Relaxed structures from a DFT study of an O vacancy near the interface of amorphous Al2O3 on amorphous InGaZnO4

They can include metastable forms and reference structures, such as a clean host or a free molecule. Learned potentials proposed many of the starting structures, and made any amorphous part.

A reaction's end (Al52Ga20H2In20O157Zn20), relaxed in r2SCAN:
271
Lattice="11 0 0 0 11 0 0 0 25.6374" pbc="T T T"
O 7.604 9.339 0.138
O 0.235 9.913 0.203
O 5.522 7.244 0.319
In 2.609 4.004 0.515
Zn 3.509 0.61 0.681
Ga 8.31 3.226 0.774
Ga 5.71 5.46 0.947
O 1.404 7.549 0.928
O 8.962 4.935 1.107
In 10.929 6.038 1.076
In 3.517 7.634 1.069
In 9.408 8.992 1.124
Zn 6.81 10.797 1.059
O 6.266 3.126 1.245
O 3.882 5.427 1.27
O 3.254 9.899 1.627
O 0.433 0.864 1.749
O 3.112 2.262 1.658
Zn 0.065 2.838 1.803
Zn 1.387 9.982 1.885
O 9.203 2.276 2.075
O 0.99 4.478 2.089
O 8.561 10.515 2.412
O 5.648 0.246 2.495
O 9.622 7.35 2.466
Ga 5.772 2.079 2.64
O 6.39 5.65 2.721
Zn 8.402 5.709 2.91
Ga 10.096 0.415 2.981
O 4.3 7.752 3.047
O 0.175 9.708 3.399
Ga 2.796 2.054 3.477
O 1.07 6.714 3.615
In 4.135 9.902 3.595
O 7.095 2.048 3.919
O 4.553 2.719 3.885
Zn 8.821 2.839 3.913
Zn 4.997 4.745 3.899
Ga 1.321 4.885 3.95
Ga 10.696 7.906 3.923
O 2.751 0.395 4.215
O 1.409 2.993 4.181
O 9.361 4.605 4.269
Zn 2.883 7.106 4.259
In 6.011 7.368 4.347
In 7.28 10.897 4.332
O 3.189 5.154 4.519
O 10.055 1.367 4.56
O 5.874 9.419 4.633
O 7.9 6.957 5.048
Zn 1.378 10.134 4.989
O 2.835 8.838 5.105
Ga 5.713 2.502 5.533
O 6.182 4.309 5.453
O 8.721 10.057 5.563
Zn 0.172 2.958 5.711
O 10.647 8.111 5.72
O 0.878 4.95 5.888
In 8.293 5.072 5.988
O 6.556 0.972 6.062
O 4.942 6.822 6.116
In 2.817 4.199 6.475
In 9.779 0.534 6.552
O 4.133 2.443 6.597
In 8.675 8.253 6.655
Zn 0.293 6.569 6.755
O 0.821 10.761 6.759
In 3.825 8.352 6.925
Zn 2.738 0.969 7.044
O 9.739 2.657 7.036
O 1.528 2.595 7.174
O 4.114 10.439 7.324
Zn 5.662 5.46 7.365
O 9.417 6.33 7.434
O 1.724 7.717 7.642
In 6.329 10.842 7.748
O 7.396 4.449 7.774
O 7.023 8.844 7.848
Ga 0.808 9.332 7.955
O 4.038 4.577 8.137
O 8.418 0.44 8.188
In 8.067 2.573 8.493
Ga 4.393 2.729 8.571
O 6.055 1.904 8.679
O 10.105 9.072 8.672
In 0.23 3.103 8.796
Zn 8.479 5.546 9.042
O 4.181 8.353 9.046
O 3.289 1.217 9.104
Ga 3.835 10.251 9.238
O 5.983 6.14 9.27
O 1.935 9.808 9.401
O 10.886 1.201 9.619
O 9.396 3.84 9.639
Zn 2.273 7.634 9.599
In 6.298 8.175 9.684
O 5.624 10.432 9.906
O 1.71 3.941 9.992
In 9.326 10.933 10.036
Zn 1.609 0.595 10.087
Ga 9.995 7.923 10.188
Ga 4.694 5.285 10.254
O 8.335 7.079 10.278
O 4.561 3.414 10.416
O 0.523 6.981 10.44
Zn 6.072 1.358 10.584
O 8.028 1.518 10.627
O 3.225 6.402 10.754
Ga 2.882 3.035 11.177
O 9.774 9.385 11.373
In 1.261 5.377 11.597
O 2.187 1.434 11.694
In 9.202 2.874 11.651
O 3.43 9.322 11.801
O 5.458 5.905 11.988
Zn 7.539 6.258 11.959
Ga 4.262 7.482 11.966
O 5.94 8.46 11.983
O 10.974 3.714 12.173
O 5.21 1.224 12.276
Zn 5.077 10.315 12.275
O 8.153 4.523 12.432
O 2.83 4.236 12.552
O 10.13 1.134 12.801
Ga 0.956 1.318 13.027
Ga 9.827 8.926 13.163
O 8.356 7.703 13.288
Ga 2.322 9.102 13.269
Zn 4.385 4.879 13.377
O 3.279 7.336 13.499
O 0.589 8.271 13.454
Ga 5.946 2.033 13.699
O 0.633 5.596 13.709
Ga 6.739 8.43 13.764
O 1.571 10.77 13.822
O 7.792 2.186 13.86
Al 0.027 3.989 13.913
O 5.881 3.842 14.048
O 6.321 10.185 14.049
Al 7.78 4.039 14.077
O 0.991 2.583 14.352
Al 0.705 6.991 14.689
O 9.528 9.919 14.671
In 9.329 1.039 14.79
O 9.508 3.85 14.857
O 7.503 5.55 15.067
O 3.166 9.248 15.079
O 5.763 7.591 15.218
O 4.154 5.693 15.337
Al 3.692 7.512 15.295
O 5.337 1.428 15.382
Al 1.988 10.476 15.522
Al 6.228 10.917 15.639
O 10.29 7.252 15.693
O 3.099 3.4 15.832
Al 5.849 5.665 15.802
O 2.034 6.783 15.789
Al 8.714 6.489 15.998
Al 1.438 2.536 16.088
Al 2.528 5.058 16.11
O 7.845 0.308 16.246
Al 9.878 8.989 16.183
O 2.279 0.996 16.273
O 8.207 8.205 16.35
O 0.575 9.685 16.296
Al 4.635 2.761 16.376
O 0.745 4.268 16.375
O 10.57 1.869 16.489
Al 9.88 3.585 16.665
O 5.766 4.09 16.775
O 5.599 9.751 16.793
Al 6.535 8.18 16.904
O 8.098 2.832 17.242
O 8.975 5.163 17.196
O 4.027 7.675 17.302
O 6.644 6.356 17.385
Al 7.304 4.359 17.595
O 2.831 10.217 17.747
Al 7.907 1.178 17.767
Al 4.257 9.319 17.824
O 4.331 1.944 17.903
O 2.65 5.206 17.897
Al 1.103 9.615 17.973
Al 2.689 1.067 18.099
O 1.584 2.53 18.081
Al 2.792 6.885 18.321
O 10.162 9.105 18.318
O 10.339 3.502 18.508
Al 1.17 4.301 18.49
O 1.428 7.981 18.469
Al 10.91 1.772 18.598
O 6.503 0.559 18.696
O 9.332 0.813 18.734
O 6.766 8.484 18.698
O 0.876 0.156 18.806
O 0.177 5.778 18.825
Al 9.509 5.069 19.122
Al 7.236 6.776 19.13
Al 10.734 7.476 19.08
O 7.513 4.76 19.321
O 8.989 6.862 19.286
Al 5.126 1.548 19.438
O 4.593 9.355 19.632
Al 9.513 10.271 19.555
Al 6.414 9.947 19.748
O 3.376 0.942 19.884
O 3.466 6.757 19.98
O 1.845 4.198 20.343
O 0.436 1.853 20.409
O 5.989 2.834 20.435
O 5.994 6.398 20.384
O 8.027 10.162 20.455
Al 0.997 0.163 20.666
Al 6.262 4.653 20.801
O 9.892 4.755 20.85
O 0.17 7.656 20.791
Al 4.863 7.752 20.764
O 5.567 0.354 20.941
O 2.169 9.755 20.854
Al 3.803 10.522 20.856
Al 2.939 5.416 21.029
O 10.484 10.294 20.989
O 6.21 8.799 21.438
Al 1.179 2.985 21.462
Al 10.968 6.049 21.558
Al 6.641 1.696 21.697
Al 1.694 8.146 21.696
O 4.402 4.611 21.756
O 1.732 6.248 22.034
O 3.652 8.15 22.092
Al 7.615 9.6 22.07
O 8.347 2.19 22.165
Al 9.137 3.871 22.197
O 7.38 4.673 22.196
O 1.032 0.38 22.485
O 2.644 2.487 22.493
O 10.988 3.444 22.676
Al 10.634 10.169 22.779
Al 4.155 3.307 22.947
O 9.962 6.215 22.928
O 9.048 9.079 22.921
O 3.818 10.822 22.933
O 7.181 0.14 23.015
O 5.548 2.112 23.094
O 0.757 8.781 23.217
Al 2.385 0.929 23.338
Al 3.876 9.028 23.56
Al 5.501 0.185 23.748
Al 8.51 1.266 23.718
Al 9.329 7.544 23.735
Al 7.589 5.225 23.878
H 3.202 6.082 23.938
O 9.965 0.353 24.054
O 9.022 4.159 24.06
O 7.631 7.013 24.124
O 5.52 9.342 24.1
H 3.878 5.92 24.206
Al 10.78 3.869 24.365
O 4.085 3.324 24.714
O 2.825 8.596 24.816
O 2.001 0.844 25.005
O 6.376 4.596 24.973
Al 6.568 8.186 24.981
Al 1.007 8.45 25.022
O 7.654 2.041 25.058
Al 5.816 2.715 25.125
O 0.97 4.911 25.098
O 10.219 7.649 25.247
O 5.308 0.859 25.372
O 10.761 2.48 25.434
Al 0.247 0.746 25.485

A reaction's end (Al52Ga20H2In20O157Zn20), relaxed in r2SCAN:
271
Lattice="11 0 0 0 11 0 0 0 25.6374" pbc="T T T"
O 7.585 9.511 0.229
Ga 8.289 3.758 0.312
O 0.26 9.981 0.296
In 2.588 3.985 0.515
O 5.768 7.147 0.602
Zn 6.939 0.276 0.68
Zn 3.531 0.546 0.671
In 3.601 7.505 0.974
Ga 5.713 5.293 1.086
O 8.987 5.337 1.068
In 10.963 6.169 1.13
O 1.434 7.705 1.067
In 9.406 9.119 1.092
O 5.898 3.236 1.154
O 3.873 5.365 1.421
O 3.109 2.225 1.637
O 9.058 2.676 1.617
O 3.352 9.873 1.647
Zn 10.962 2.942 1.661
O 0.42 1.033 1.773
Zn 1.499 9.612 1.853
O 0.936 4.511 2.167
O 5.852 0.311 2.35
O 9.657 7.549 2.535
O 8.814 10.623 2.491
Ga 5.811 2.14 2.572
O 6.428 5.562 2.861
Zn 8.469 5.817 2.936
O 4.331 7.724 3.021
Ga 10.396 0.325 3.104
Ga 2.845 2.038 3.432
Zn 8.859 2.888 3.526
O 0.415 9.734 3.491
In 4.289 9.903 3.505
O 1.069 6.745 3.687
O 7.161 2.118 3.838
O 4.601 2.707 3.878
Zn 4.979 4.717 3.947
Ga 1.346 4.901 3.966
Ga 10.741 7.989 3.979
In 7.392 10.944 4.145
O 2.928 0.398 4.21
Zn 2.906 7.14 4.197
O 1.628 3.032 4.339
O 9.363 4.572 4.253
In 6.044 7.336 4.273
O 10.108 1.483 4.503
O 6.045 9.401 4.462
O 3.208 5.214 4.565
O 7.937 6.923 5.002
Zn 1.617 10.193 5.034
O 2.976 8.836 5.101
Ga 5.726 2.45 5.492
O 6.17 4.262 5.517
O 8.775 10.084 5.497
Zn 0.132 2.969 5.655
O 10.658 8.137 5.775
O 6.584 0.912 5.944
O 0.851 4.928 5.889
In 8.275 5.016 5.954
O 5.069 6.842 6.108
In 2.796 4.077 6.381
In 9.784 0.559 6.51
O 4.151 2.362 6.578
In 8.669 8.256 6.6
Zn 0.287 6.546 6.74
O 0.835 10.755 6.723
In 3.876 8.297 6.921
O 9.731 2.646 7.033
Zn 2.755 0.947 7.06
O 1.503 2.542 7.162
O 4.143 10.403 7.292
Zn 5.65 5.404 7.352
O 9.402 6.314 7.388
O 1.744 7.691 7.603
In 6.352 10.835 7.667
O 7.428 4.439 7.783
O 7.036 8.826 7.798
Ga 0.81 9.303 7.892
O 3.998 4.533 8.037
O 8.431 0.426 8.155
In 8.081 2.567 8.51
Ga 4.403 2.726 8.544
O 6.069 1.892 8.642
O 10.114 9.054 8.616
In 0.241 3.061 8.784
Zn 8.527 5.527 9.022
O 4.19 8.33 9.032
O 3.321 1.179 9.091
O 5.935 6.12 9.248
Ga 3.866 10.227 9.2
O 1.95 9.772 9.34
O 10.938 1.122 9.511
O 9.435 3.823 9.643
Zn 2.252 7.608 9.572
In 6.3 8.154 9.648
O 5.682 10.4 9.806
O 1.685 3.91 9.996
In 9.35 10.947 10.014
Zn 1.643 0.539 10.083
Ga 9.984 7.911 10.129
O 8.316 7.077 10.222
Ga 4.687 5.291 10.3
O 4.533 3.424 10.372
O 0.486 6.932 10.372
Zn 6.097 1.282 10.545
O 8.051 1.527 10.584
O 3.202 6.409 10.745
Ga 2.874 3.019 11.178
O 9.754 9.373 11.303
In 1.199 5.333 11.593
O 2.179 1.407 11.675
In 9.193 2.863 11.711
O 3.398 9.353 11.799
O 5.909 8.48 11.945
O 5.44 5.924 11.989
Zn 7.529 6.284 11.955
Ga 4.233 7.504 11.953
O 5.215 1.22 12.228
O 10.968 3.671 12.252
O 8.127 4.543 12.389
Zn 5.016 10.323 12.358
O 2.832 4.24 12.528
O 10.113 1.058 12.729
Ga 0.935 1.272 13.007
Ga 9.804 8.946 13.107
O 8.315 7.747 13.215
Ga 2.299 9.114 13.29
Zn 4.36 4.898 13.405
O 0.555 8.281 13.405
O 3.269 7.352 13.488
O 0.583 5.619 13.636
Ga 5.932 2.036 13.671
O 7.786 2.183 13.749
Ga 6.702 8.438 13.755
O 1.546 10.756 13.866
O 5.875 3.842 14.005
Al 0.071 3.994 14.043
Al 7.757 4.059 14.043
O 6.26 10.191 14.049
O 0.989 2.503 14.326
Al 0.658 6.993 14.642
O 9.502 9.936 14.607
In 9.317 1.068 14.762
O 9.446 3.798 14.829
O 7.48 5.579 15.028
O 3.134 9.242 15.078
O 5.745 7.608 15.207
O 4.136 5.7 15.328
Al 3.66 7.515 15.305
O 5.323 1.449 15.36
O 10.227 7.248 15.621
Al 1.963 10.453 15.598
O 1.991 6.784 15.733
Al 6.191 10.929 15.653
O 3.082 3.405 15.82
Al 5.836 5.689 15.806
Al 8.661 6.496 16.03
Al 1.42 2.521 16.068
O 0.679 4.267 16.076
Al 2.466 5.056 16.072
Al 9.845 8.986 16.092
O 7.832 0.315 16.206
O 2.263 0.997 16.294
O 8.191 8.244 16.345
O 0.504 9.674 16.34
Al 4.607 2.763 16.393
O 10.545 1.869 16.464
Al 9.835 3.573 16.65
O 5.755 4.101 16.759
O 5.542 9.754 16.787
Al 6.518 8.216 16.915
O 8.085 2.813 17.229
O 8.941 5.148 17.181
O 3.975 7.668 17.288
O 6.65 6.388 17.357
Al 7.289 4.329 17.604
O 2.763 10.175 17.708
Al 7.907 1.155 17.758
O 2.539 5.214 17.848
O 4.309 1.942 17.915
Al 4.213 9.308 17.856
Al 1.018 9.592 18.043
Al 2.652 1.057 18.127
O 1.553 2.578 18.051
Al 2.747 6.88 18.328
O 10.332 3.514 18.488
O 1.385 7.96 18.542
O 10.182 9.1 18.484
O 6.495 0.544 18.639
Al 10.898 1.786 18.627
Al 1.169 4.306 18.627
O 9.332 0.813 18.739
O 6.744 8.505 18.699
O 0.884 0.195 18.821
O 0.133 5.755 18.861
Al 7.205 6.792 19.132
Al 9.469 5.058 19.175
Al 10.705 7.447 19.231
O 7.475 4.746 19.316
O 8.949 6.845 19.301
Al 5.133 1.536 19.455
Al 9.487 10.295 19.625
O 4.554 9.346 19.652
Al 6.388 9.966 19.781
O 3.332 0.917 19.883
O 3.453 6.75 19.951
O 1.89 4.239 20.343
O 0.458 1.903 20.434
O 5.961 6.395 20.354
O 5.976 2.823 20.462
O 8.002 10.176 20.497
Al 1.005 0.183 20.7
Al 6.19 4.634 20.782
Al 4.841 7.756 20.785
O 5.568 0.371 20.862
O 9.784 4.73 20.908
O 2.126 9.738 20.886
Al 3.788 10.525 20.93
O 0.116 7.492 20.96
O 10.471 10.351 21.044
Al 2.942 5.487 21.069
O 6.195 8.796 21.448
Al 1.295 2.992 21.47
O 4.386 4.643 21.709
Al 6.59 1.655 21.829
Al 0.036 5.809 21.776
Al 1.656 8.158 21.781
O 3.624 8.068 22.114
Al 7.583 9.628 22.125
O 8.287 2.3 22.234
O 1.782 6.254 22.158
Al 8.941 4.119 22.348
O 7.274 4.824 22.259
O 1.015 0.453 22.515
O 2.695 2.46 22.498
O 0.36 3.917 22.62
Al 10.597 10.265 22.842
O 3.879 10.919 22.755
Al 4.14 3.378 22.926
O 6.953 0.092 23.003
O 9.052 9.118 22.976
O 5.62 2.429 23.123
O 9.835 5.978 23.093
Al 2.474 0.848 23.306
H 5.388 6.489 23.264
O 0.679 8.827 23.252
Al 6.746 5.755 23.665
Al 9.358 7.518 23.749
Al 3.988 7.941 23.817
Al 5.34 10.764 23.76
Al 8.722 1.733 23.878
O 10.014 0.547 24.176
O 9.296 3.555 24.194
O 7.66 7.182 24.195
O 5.398 9.038 24.233
Al 0.089 3.963 24.33
O 4.074 3.509 24.692
H 3.797 6.545 24.684
O 2.778 8.688 24.822
O 2.129 0.632 24.971
Al 5.717 2.641 25.005
Al 1.018 8.54 25.025
O 6.699 4.627 25.058
O 5.19 0.796 25.214
O 7.504 1.949 25.167
O 1.021 5.169 25.187
Al 6.631 8.221 25.206
O 10.268 7.734 25.258
O 0.53 2.621 25.372
Al 0.438 0.801 25.536
